Relaxed surfaces of MgIn7Rb2 (P-4m2)

Miller indices refer to the conventional cell with roughly a = 4.9 Å, c = 12.8 Å. A slab's termination, or an adsorbate's site, needn't be the most stable one. Unless it was free, the lattice is the bulk crystal's, which may come from another functional.

A (101) slab (42 In, 6 Mg and 12 Rb atoms), relaxed in r2SCAN+rVV10 with the first 24 atoms held:
60
Lattice="9.7437 0 0 0 13.5833 0 0 0 29.5697" pbc="T T F"
Rb 0 0.373 12.524
Rb 4.872 0.373 12.524
Rb 2.436 7.095 12.498
Rb 7.308 7.095 12.498
In 2.436 3.297 13.648
In 7.308 3.297 13.648
Mg 0 10.089 13.648
Mg 4.872 10.089 13.648
In 0 4.925 14.273
In 4.872 4.925 14.273
In 2.436 11.68 14.259
In 7.308 11.68 14.259
In 2.436 0.795 15.296
In 7.308 0.795 15.296
In 0 7.623 15.31
In 4.872 7.623 15.31
In 0 2.423 15.922
In 4.872 2.423 15.922
In 2.436 9.215 15.922
In 7.308 9.215 15.922
Rb 2.436 5.348 17.045
Rb 7.308 5.348 17.045
Rb 0 12.208 17.072
Rb 4.872 12.208 17.072
Rb 9.731 2.344 7.779
Rb 2.436 8.903 7.852
In 2.472 5.118 9.153
In 7.277 5.112 9.182
Mg 4.912 11.884 9.387
Mg 9.699 11.89 9.381
In 2.445 13.402 9.503
In 9.726 6.603 9.625
In 4.895 6.661 9.643
In 7.295 13.482 9.58
In 2.481 2.537 10.585
In 7.27 2.564 10.642
In 4.894 9.301 10.791
In 9.716 9.284 10.766
In 2.43 10.968 11.331
In 7.309 10.981 11.328
In 0.015 4.157 11.385
In 4.86 4.195 11.363
In 2.438 1.516 18.193
In 7.303 1.566 18.178
Mg 4.879 8.389 18.188
Mg 9.742 8.387 18.233
In 2.422 9.998 18.85
In 7.327 9.998 18.886
In 0.046 3.136 18.952
In 4.82 3.127 19.003
In 0.019 5.879 19.871
In 4.855 5.912 19.919
In 2.423 12.666 19.952
In 7.316 12.718 19.973
In 2.42 7.395 20.162
In 7.326 7.368 20.2
In 0.028 0.595 20.437
In 4.84 0.578 20.488
Rb 7.325 3.485 21.762
Rb 4.863 10.238 21.762

A (103) slab (28 In, 4 Mg and 8 Rb atoms), relaxed in r2SCAN+rVV10 with the first 20 atoms held:
40
Lattice="4.8719 0 0 0 19.3491 0 0 0 27.074" pbc="T T F"
In 2.436 5.995 11.143
Mg 0 15.669 11.143
In 2.436 3.012 11.422
In 0 12.712 11.451
Rb 2.436 9.888 11.913
Rb 0 0.262 11.969
In 2.436 16.786 12.43
In 0 7.137 12.46
In 0 4.155 12.739
In 2.436 13.829 12.739
In 2.436 2.314 14.335
Mg 0 11.989 14.335
In 0 9.032 14.644
In 2.436 18.681 14.614
Rb 2.436 6.207 15.105
Rb 0 15.931 15.161
In 2.436 13.106 15.623
In 0 3.457 15.652
In 0 0.474 15.931
In 2.436 10.149 15.931
In 2.436 9.809 8.044
Mg 0 0.065 8.111
In 2.436 6.919 8.189
Rb 2.436 13.714 8.448
In 0 16.536 8.368
Rb 0 4.108 8.506
In 2.436 1.256 9.11
In 0 10.896 9.188
In 0 7.943 9.587
In 2.436 17.661 9.581
In 2.436 17.938 17.512
Mg 0 8.278 17.562
In 2.436 14.987 17.846
In 0 5.288 17.895
Rb 2.436 2.455 18.596
Rb 0 12.182 18.63
In 2.436 6.46 18.767
In 2.436 9.342 18.821
In 0 18.99 18.908
In 0 16.084 19.011

A (215) slab (49 In, 7 Mg and 14 Rb atoms), relaxed in r2SCAN+rVV10 with the first 26 atoms held:
70
Lattice="10.8938 0 0 0 16.7167 0 0 0 26.6418" pbc="T T F"
In 4.358 0.837 11.54
Rb 6.536 7.402 11.644
In 9.804 9.165 11.565
Rb 1.089 15.704 11.692
In 3.268 5.553 11.797
In 8.715 13.941 11.771
In 5.447 3.55 12.081
In 0 11.908 12.081
Mg 8.715 4.26 12.908
In 3.268 12.618 12.908
In 0 2.256 13.193
In 5.447 10.585 13.218
Rb 7.626 0.407 13.345
Rb 2.179 8.822 13.297
In 9.804 6.973 13.449
In 4.358 15.36 13.424
In 1.089 4.969 13.734
In 6.536 13.328 13.734
Mg 4.358 5.679 14.56
In 9.804 14.038 14.56
In 6.536 3.676 14.845
Rb 8.715 10.242 14.949
In 1.089 12.005 14.87
Rb 3.268 1.827 14.998
In 0 0.064 15.077
In 5.447 8.392 15.102
In 5.151 8.203 7.976
Rb 4.314 4.466 8.066
Rb 9.799 12.766 8.097
Mg 10.607 16.642 8.104
In 2.115 15.003 8.329
In 7.598 6.622 8.37
In 6.697 10.564 8.428
In 3.799 0.602 8.599
In 9.187 9.029 8.613
In 1.354 2.163 8.92
In 1.059 9.795 9.54
Mg 6.525 1.488 9.552
Rb 0.063 5.779 9.762
Rb 5.485 14.108 9.789
In 3.13 7.776 9.937
In 8.482 16.095 9.883
In 2.185 12.487 9.999
In 7.61 4.174 10.064
In 4.375 10.472 10.393
In 9.673 2.059 10.463
In 7.646 11.179 11.244
Mg 2.283 2.925 11.507
In 7.54 6.336 15.15
In 2.15 14.773 15.386
In 5.452 15.473 16.249
Mg 0.01 7.143 16.328
In 2.142 5.04 16.557
In 7.627 13.411 16.643
In 6.684 1.442 16.713
In 1.29 9.8 16.739
Rb 4.269 11.887 16.746
Rb 9.69 3.447 16.916
In 3.229 7.711 16.978
In 8.745 16.116 17.094
In 8.211 7.27 17.805
In 0.613 0.166 18.027
Mg 5.671 8.675 18.19
In 3.118 15.372 18.195
In 2.176 2.589 18.279
In 9.89 9.55 18.332
In 7.377 10.948 18.361
Rb 5.414 4.758 18.548
Rb 10.86 13.147 18.605
In 4.64 1.043 18.659

A (112) slab (28 In, 4 Mg and 8 Rb atoms), relaxed in r2SCAN+rVV10 with the first 20 atoms held:
40
Lattice="6.8898 0 0 0 14.4306 0 0 0 26.3797" pbc="T T F"
In 5.167 6.28 10.996
In 5.167 13.461 10.977
Rb 1.722 0.351 11.694
In 0 3.926 11.676
In 3.445 3.926 11.676
Rb 1.722 7.501 11.659
Mg 0 11.141 11.676
In 3.445 11.141 11.676
In 5.167 1.571 12.357
In 5.167 8.821 12.376
In 1.722 4.636 14.022
In 1.722 11.817 14.004
In 0 2.281 14.703
In 3.445 2.281 14.703
Rb 5.167 5.856 14.686
In 0 9.496 14.703
Mg 3.445 9.496 14.703
Rb 5.167 13.136 14.721
In 1.722 7.176 15.403
In 1.722 14.357 15.384
Rb 5.194 1.844 8.248
In 1.718 7.497 8.232
Rb 5.183 8.988 8.226
In 1.785 0.343 8.263
In 3.655 5.338 8.597
In 6.667 5.338 8.575
Mg 3.591 12.508 8.69
In 6.79 12.584 8.676
In 1.719 3.189 9.173
In 1.701 10.317 9.228
In 5.164 3.018 17.206
In 5.146 10.32 17.152
Mg 0.146 8.129 17.69
In 3.345 8.054 17.703
In 0.21 0.868 17.782
In 3.222 0.869 17.804
Rb 1.749 4.363 18.132
In 5.23 5.863 18.116
In 5.163 13.14 18.148
Rb 1.738 11.65 18.154

A (114) slab (35 In, 5 Mg and 10 Rb atoms), relaxed in r2SCAN+rVV10 with the first 12 atoms held:
50
Lattice="6.8898 0 0 0 18.7257 0 0 0 27.5087" pbc="T T F"
Rb 1.722 5.147 12.561
Rb 5.167 14.56 12.615
In 1.722 15.5 13.637
In 5.167 6.164 13.666
Mg 0 8.586 13.754
In 3.445 8.586 13.754
In 5.167 11.008 13.843
In 0 17.948 13.754
In 3.445 17.948 13.754
In 1.722 1.671 13.871
Rb 5.167 2.612 14.893
Rb 1.722 12.025 14.948
Rb 5.207 0.969 7.767
Mg 0.402 13.876 8.831
In 3.763 4.385 8.899
In 1.749 2.307 9.024
In 6.621 4.384 8.954
In 3.277 14.041 9.045
In 5.365 15.969 9.138
In 1.755 6.418 9.161
In 5.18 11.957 9.546
Rb 5.193 7.938 9.763
Rb 1.785 17.292 10.143
In 1.692 8.496 11.274
In 5.186 18.032 11.252
In 3.506 1.785 11.435
In 6.849 1.81 11.425
Mg 3.26 10.952 11.505
In 1.73 13.514 11.528
In 5.15 4.227 11.587
In 0.157 11.003 11.55
In 5.15 12.944 15.922
In 1.73 3.657 15.981
In 0.157 6.168 15.958
Mg 3.26 6.219 16.003
In 3.506 15.386 16.073
In 6.849 15.361 16.083
In 1.692 8.676 16.234
In 5.186 17.865 16.257
Rb 1.785 18.605 17.366
Rb 5.193 9.233 17.745
In 5.18 5.214 17.963
In 1.755 10.754 18.347
In 5.365 1.202 18.371
In 3.277 3.131 18.463
In 1.749 14.865 18.484
In 3.763 12.786 18.61
In 6.621 12.787 18.555
Mg 0.402 3.295 18.678
Rb 5.207 16.202 19.741

A (111) slab (56 In, 8 Mg and 16 Rb atoms), relaxed in r2SCAN+rVV10:
80
Lattice="6.8898 0 0 0 26.2784 0 0 0 29.1976" pbc="T T F"
Mg 6.754 26.049 8.122
In 3.702 26.119 8.15
Rb 1.725 22.359 8.3
In 5.188 20.816 8.714
Rb 5.108 9.833 8.774
In 1.705 8.248 8.976
In 5.112 23.725 8.974
In 1.587 11.1 9.539
In 0.274 18.884 9.515
In 3.195 18.893 9.515
In 3.682 6.271 9.747
In 6.653 6.273 9.749
In 1.772 1.221 9.754
Rb 1.784 15.356 10.014
Rb 5.193 2.79 10.091
In 1.729 4.166 10.322
In 5.303 14.019 10.438
In 5.184 16.943 10.454
In 0.002 25.232 11.073
Mg 3.436 25.239 11.078
In 3.42 12.098 11.58
Mg 0.003 12.036 11.747
In 1.715 20.377 11.708
In 5.156 7.323 12.143
Rb 5.153 21.712 12.108
In 1.706 23.162 12.309
Rb 1.703 8.674 12.524
In 3.568 18.285 12.732
In 6.754 18.296 12.741
In 0.181 5.226 12.893
In 3.255 5.208 12.878
In 5.1 10.05 12.884
In 5.197 0.331 13.096
Rb 1.735 1.759 13.411
In 1.723 13.54 13.539
In 5.18 3.191 13.855
Rb 5.155 14.994 13.923
In 1.712 16.399 14.056
Mg 6.825 24.41 14.345
In 3.474 24.463 14.3
In 0.029 11.342 14.898
Mg 3.38 11.395 14.853
In 5.157 19.406 15.141
In 1.735 6.335 15.343
Rb 1.71 20.811 15.275
In 5.168 22.264 15.659
Rb 5.18 7.767 15.787
In 1.752 9.196 16.102
In 3.626 4.301 16.305
In 6.7 4.318 16.319
In 1.655 25.754 16.314
In 0.123 17.52 16.465
In 3.309 17.509 16.456
Rb 5.147 0.853 16.674
In 5.151 12.642 16.889
In 1.711 2.203 17.054
Rb 1.708 14.093 17.089
In 5.16 15.428 17.49
Mg 3.448 23.769 17.451
In 6.865 23.707 17.618
In 3.447 10.573 18.125
Mg 6.881 10.566 18.119
In 1.739 18.862 18.744
In 1.858 21.786 18.759
In 5.174 5.36 18.876
Rb 1.749 6.737 19.107
Rb 5.229 20.449 19.183
In 3.208 3.253 19.449
In 5.217 8.305 19.444
In 0.237 3.256 19.451
In 3.719 16.921 19.682
In 6.64 16.911 19.683
In 5.032 24.705 19.659
In 5.15 1.278 20.221
In 1.667 12.079 20.224
Rb 1.663 25.972 20.424
In 1.743 14.989 20.484
Rb 5.17 13.445 20.897
In 0.257 9.686 21.048
Mg 3.309 9.756 21.075

A (214) slab (42 In, 6 Mg and 12 Rb atoms), relaxed in r2SCAN+rVV10 with the first 25 atoms held:
60
Lattice="10.8938 0 0 4.3575 15.3858 0 0 0 26.6732" pbc="T T F"
Mg 2.179 2.468 11.541
In 4.358 10.161 11.541
In 13.073 12.215 11.451
In 4.358 0.446 11.609
Rb 5.447 13.977 11.562
In 5.447 3.085 12.439
In 3.268 5.107 12.371
Rb 6.536 6.962 12.418
In 7.626 10.778 12.439
In 9.804 8.724 12.529
In 8.715 13.449 13.247
Mg 8.715 3.702 13.337
In 10.894 11.395 13.337
In 10.894 1.68 13.405
Rb 11.983 15.211 13.358
In 11.983 4.319 14.234
In 9.804 6.342 14.166
Rb 13.073 8.196 14.213
In 14.162 12.012 14.234
In 5.447 9.958 14.324
In 4.358 14.684 15.042
Mg 4.358 4.936 15.132
In 6.536 12.629 15.132
Rb 3.268 1.06 15.153
In 6.536 2.914 15.2
Rb 14.061 11.274 7.864
Mg 14.895 15.296 7.994
In 6.412 13.663 8.141
Rb 4.322 4.506 8.565
In 3.703 0.599 8.7
In 1.234 2.155 8.853
In 5.381 8.348 8.979
In 7.604 6.453 9.147
In 6.567 10.965 9.507
Rb 9.814 12.687 9.513
Mg 6.507 1.294 9.706
In 8.858 9.042 9.688
In 12.863 14.57 9.811
Rb 10.953 5.639 10.383
In 7.644 3.89 10.507
In 9.731 1.781 10.635
In 11.889 9.555 10.583
In 3.152 7.553 10.687
In 5.509 7.524 15.948
In 7.638 5.54 15.96
In 9.756 13.251 16.058
Rb 8.607 9.499 16.247
In 11.963 11.268 16.247
In 6.688 0.477 16.762
Mg 10.848 6.031 16.881
In 13.114 13.843 17.013
In 2.183 4.042 17.068
Rb 9.625 2.393 17.365
In 3.183 6.737 17.473
In 11.869 8.67 17.525
In 7.475 12.932 18.003
In 4.973 14.423 17.992
Rb 4.337 10.61 18.104
In 2.174 1.451 18.48
In 9.023 15.314 18.652

A (205) slab (42 In, 6 Mg and 12 Rb atoms), relaxed in r2SCAN+rVV10 with the first 23 atoms held:
60
Lattice="4.8719 0 0 0 35.1634 0 0 0 27.3188" pbc="T T F"
In 0 7.517 11.793
Rb 0 0.625 11.928
In 0 28.871 12.039
In 0 4.572 12.342
In 2.436 22.154 12.342
In 2.436 33.018 12.645
Rb 2.436 26.101 12.755
In 2.436 19.209 12.891
Mg 0 12.519 13.22
In 2.436 30.101 13.22
In 0 23.411 13.55
Rb 0 16.519 13.685
In 0 9.602 13.796
In 2.436 2.885 14.099
In 0 20.466 14.099
In 2.436 13.749 14.401
Rb 2.436 6.831 14.512
In 2.436 35.103 14.647
In 2.436 10.832 14.977
Mg 0 28.413 14.977
In 0 4.142 15.307
Rb 0 32.414 15.442
In 0 25.496 15.553
Mg 0 0.151 8.164
Rb 0 4.427 8.366
In 0 32.44 8.795
In 2.436 1.51 8.892
In 2.436 25.635 8.918
Rb 2.436 29.609 9.018
In 2.436 22.764 9.283
In 2.436 33.793 9.69
Rb 0 19.982 9.87
Mg 0 15.83 10.022
In 0 26.824 9.957
In 0 12.933 10.347
In 0 23.902 10.617
In 2.436 6.342 10.652
Rb 2.436 10.2 10.721
In 2.436 17.212 10.826
In 2.436 3.386 11.083
In 2.436 14.291 11.441
Mg 0 31.72 11.595
In 2.436 18.729 15.844
In 0 1.176 15.926
In 2.436 29.661 16.202
In 2.436 26.772 16.395
In 2.436 15.82 16.462
Rb 2.436 22.725 16.567
Mg 0 9.088 16.761
In 0 19.86 17.131
In 0 6.133 17.396
Rb 0 13.091 17.554
In 0 16.982 17.559
In 2.436 34.549 17.576
In 2.436 10.289 17.927
In 2.436 7.414 18.118
Rb 2.436 3.349 18.335
In 2.436 31.609 18.305
In 0 0.451 18.92
In 0 32.744 19.369

A (101) slab (21 In, 3 Mg and 6 Rb atoms), relaxed in r2SCAN+rVV10 with the first 12 atoms held:
30
Lattice="4.8719 0 0 0 13.5833 0 0 0 29.5166" pbc="T T F"
Rb 0 0.373 12.498
Rb 2.436 7.095 12.471
In 2.436 3.297 13.621
Mg 0 10.089 13.621
In 0 4.925 14.247
In 2.436 11.68 14.233
In 2.436 0.795 15.27
In 0 7.623 15.284
In 0 2.423 15.895
In 2.436 9.215 15.895
Rb 2.436 5.348 17.019
Rb 0 12.208 17.045
Rb 0 2.351 7.798
In 2.436 5.129 9.126
Mg 0 11.881 9.352
In 2.436 13.459 9.494
In 0 6.663 9.603
In 2.436 2.562 10.646
In 0 9.298 10.76
In 2.436 10.995 11.272
In 0 4.198 11.357
In 2.436 1.51 18.146
Mg 0 8.378 18.214
In 0 3.107 18.89
In 2.436 9.992 18.872
In 0 5.87 19.865
In 2.436 12.674 19.955
In 2.436 7.362 20.133
In 0 0.576 20.465
Rb 2.436 3.469 21.688

A (116) slab (42 In, 6 Mg and 12 Rb atoms), relaxed in r2SCAN+rVV10 with the first 22 atoms held:
60
Lattice="6.8898 0 0 0 24.2487 0 0 0 26.0782" pbc="T T F"
In 5.167 2.759 10.923
In 1.722 7.207 11.586
In 1.722 19.311 11.553
Rb 1.722 3.485 12.107
In 0 9.567 12.138
Mg 3.445 9.567 12.138
In 0 21.691 12.138
In 3.445 21.691 12.138
Rb 1.722 15.648 12.17
In 1.722 11.926 12.691
In 1.722 24.071 12.724
In 5.167 4.27 13.387
In 5.167 16.374 13.354
Rb 5.167 0.549 13.908
Mg 0 6.63 13.94
In 3.445 6.63 13.94
In 0 18.754 13.94
In 3.445 18.754 13.94
Rb 5.167 12.712 13.971
In 5.167 8.99 14.492
In 5.167 21.135 14.526
In 1.722 13.438 15.155
Rb 1.682 9.512 8.269
Rb 1.738 21.639 8.336
In 1.72 1.472 8.432
In 3.747 3.544 8.364
In 6.598 3.547 8.368
Mg 3.771 15.625 8.4
In 6.651 15.852 8.482
In 1.605 13.665 8.767
In 1.736 5.509 9.07
In 1.864 17.681 9.072
In 5.179 22.166 9.63
In 5.076 9.963 9.732
Rb 5.182 6.471 10.215
Rb 5.204 18.673 10.292
In 3.586 0.299 10.403
In 6.744 0.31 10.42
Mg 6.656 12.26 10.472
In 3.6 12.402 10.457
In 5.241 14.822 10.912
In 1.796 1.374 15.166
In 0.155 3.795 15.622
Mg 3.211 3.937 15.606
In 0.141 15.897 15.676
In 3.299 15.887 15.659
Rb 1.759 21.772 15.786
Rb 1.737 9.726 15.863
In 1.631 6.234 16.347
In 1.734 18.279 16.448
In 5.181 10.688 17.008
In 5.309 22.764 17.006
In 5.05 2.532 17.311
In 3.206 0.345 17.596
In 5.164 14.725 17.646
Mg 0.326 0.571 17.678
In 3.153 12.65 17.71
In 0.302 12.653 17.714
Rb 5.183 18.807 17.743
Rb 5.127 6.685 17.809

A (115) slab (42 In, 6 Mg and 12 Rb atoms), relaxed in r2SCAN+rVV10 with the first 22 atoms held:
60
Lattice="6.8898 0 0 3.4449 21.3883 0 0 0 27.9963" pbc="T T F"
In 5.167 3.405 11.877
Rb 8.612 16.354 12.034
In 1.722 7.893 12.163
Mg 3.445 10.291 12.515
In 6.89 10.291 12.515
In 8.612 12.689 12.867
Rb 1.722 4.229 12.996
In 5.167 17.177 13.153
In 3.445 19.598 13.536
In 6.89 19.598 13.536
In 1.722 0.631 13.92
Rb 5.167 13.579 14.077
In 5.167 5.119 14.206
In 3.445 7.517 14.557
Mg 6.89 7.517 14.557
In 5.167 9.915 14.909
Rb 5.167 1.454 15.038
In 8.612 14.403 15.195
In 3.445 16.824 15.579
In 6.89 16.824 15.579
In 8.612 19.245 15.962
Rb 8.612 10.805 16.119
Mg 4.281 16.486 7.704
Rb 5.267 0.679 7.835
In 2.385 14.466 8.239
In 6.949 16.156 8.649
In 9.001 18.133 8.663
Rb 1.857 10.021 8.756
In 1.812 1.915 9.245
In 3.791 4.042 9.245
In 6.676 3.999 9.329
In 1.781 6.047 9.787
Rb 5.316 19.401 9.887
In 5.362 11.053 10.191
Mg 7.141 13.402 10.161
In 3.407 13.082 10.586
In 4.97 15.521 10.692
Rb 5.211 7.193 10.824
In 8.694 19.919 11.038
In 3.553 0.97 11.523
In 6.873 1.021 11.494
In 1.778 2.41 16.225
In 7.05 4.885 16.49
Mg 3.227 4.989 16.486
In 1.669 7.375 17.057
In 5.133 11.569 17.191
Rb 5.214 19.975 17.162
In 3.581 14.067 17.519
In 6.765 14.032 17.58
In 5.184 16.511 18.093
In 5.096 3.73 18.304
In 8.777 21.062 18.329
Rb 5.178 7.742 18.635
In 3.242 1.586 18.686
Mg 0.352 1.775 18.814
Rb 8.633 17.202 19.347
In 1.735 9.241 19.369
In 8.678 13.267 19.725
In 6.609 11.254 19.813
In 3.788 11.196 19.877

A (100) slab (21 In, 3 Mg and 6 Rb atoms), relaxed in r2SCAN+rVV10 with the first 10 atoms held:
30
Lattice="4.8719 0 0 0 12.6796 0 0 0 28.0796" pbc="T T F"
Mg 0 0 12.822
In 2.436 1.705 12.822
In 2.436 4.596 12.822
In 0 6.34 12.822
Rb 2.436 9.473 12.822
In 2.436 0 15.258
Rb 0 3.207 15.258
In 2.436 6.34 15.258
In 0 8.084 15.258
In 0 10.975 15.258
Rb 2.436 9.403 7.676
In 2.436 1.785 7.839
In 2.436 4.69 7.865
In 0 6.266 7.869
Mg 0 0.199 8.135
In 0 8.058 10.254
In 2.436 0.02 10.36
Rb 0 3.239 10.388
In 2.436 6.314 10.403
In 0 10.959 10.372
Mg 0 0.001 17.698
In 2.436 1.735 17.743
In 0 6.382 17.707
Rb 2.436 9.402 17.67
In 2.436 4.631 17.831
In 2.436 12.453 19.915
In 2.436 6.388 20.214
In 0 10.903 20.159
In 0 7.987 20.268
Rb 0 3.159 20.454
